Relaxed structures: In0.4375Ga0.5625As0.5Sb0.5/In0.1875Al0.8125As0.125Sb0.875 on InAs(001)

Each layer is strained to the substrate's lattice, and an alloy is one quasirandom cell.

A superlattice of the two layers (Al20As16Ga13In15Sb32), relaxed in r2SCAN:
96
Lattice="8.6069 0 0 0 8.6069 0 0 0 36.8715" pbc="T T T"
Ga 4.271 4.196 0.531
Ga 4.308 0.101 0.616
Ga 0.044 4.299 0.642
In 8.584 0.007 0.782
As 2.206 4.305 1.927
As 2.306 0.011 2.059
As 6.285 0.091 2.141
Sb 6.407 4.228 2.116
In 2.223 2.192 3.519
Ga 6.361 2.052 3.617
In 2.317 6.433 3.553
In 6.287 6.563 3.707
Sb 8.528 2.097 5.072
Sb 0.044 6.497 5.17
Sb 4.362 2.153 5.317
As 4.252 6.499 5.382
Ga 4.329 4.419 6.728
In 8.555 4.261 6.791
Ga 4.244 8.542 6.843
In 0.1 0.038 6.926
Sb 2.266 4.23 8.323
As 2.296 0.064 8.372
Sb 6.32 4.347 8.444
Sb 6.359 8.57 8.468
Ga 2.331 2.06 9.822
Ga 6.296 2.165 9.93
In 2.201 6.529 9.927
Ga 6.412 6.443 10.05
Sb 0.043 2.212 11.223
As 4.274 2.124 11.377
As 8.541 6.399 11.35
As 4.376 6.487 11.469
Ga 4.232 4.292 12.7
Ga 4.33 0.02 12.804
Ga 0.096 4.377 12.758
In 8.571 8.55 12.869
As 2.197 4.352 14.127
Sb 6.432 4.232 14.18
As 2.276 8.571 14.184
As 6.327 0.064 14.297
In 2.197 2.157 15.63
Ga 6.395 2.08 15.705
In 2.293 6.466 15.772
In 6.325 6.511 15.82
Sb 8.519 2.176 17.237
Sb 4.378 2.131 17.378
Sb 0.01 6.425 17.392
As 4.308 6.501 17.508
Al 4.326 4.398 18.796
Al 8.58 4.25 18.865
Al 4.394 8.538 18.944
In 8.517 0.056 19.049
Sb 2.178 4.264 20.36
Sb 6.423 4.298 20.407
Sb 2.271 0.026 20.546
As 6.314 0.018 20.543
Al 2.15 6.396 21.944
Al 6.426 6.527 21.883
Al 6.314 2.098 21.956
Al 2.287 2.205 22.051
Sb 8.584 2.218 23.412
Sb 8.577 6.38 23.442
As 4.326 2.236 23.469
Sb 4.308 6.361 23.464
In 4.298 0.079 25.021
Al 4.318 4.193 24.996
In 0.003 0.006 25.094
Al 8.587 4.286 25.075
Sb 2.179 4.278 26.616
Sb 6.423 4.279 26.618
Sb 2.17 0.008 26.806
Sb 6.436 0.005 26.799
Al 6.427 6.396 28.24
Al 2.17 2.183 28.285
Al 6.437 2.196 28.262
Al 2.184 6.41 28.262
Sb 8.593 2.242 29.784
Sb 8.594 6.364 29.785
Sb 4.32 2.143 29.859
Sb 4.323 6.461 29.857
Al 4.303 4.303 31.382
Al 8.603 4.289 31.434
Al 4.408 0 31.46
In 8.506 0.015 31.459
Sb 2.242 0.016 32.997
As 6.346 0.03 33.025
Sb 2.18 4.283 32.963
Sb 6.422 4.286 32.957
Al 6.416 6.548 34.386
Al 6.322 2.077 34.492
Al 2.173 6.452 34.492
Al 2.279 2.15 34.564
Sb 8.595 2.194 35.936
Sb 8.57 6.417 35.945
As 4.312 2.124 35.992
Sb 4.329 6.477 36.017
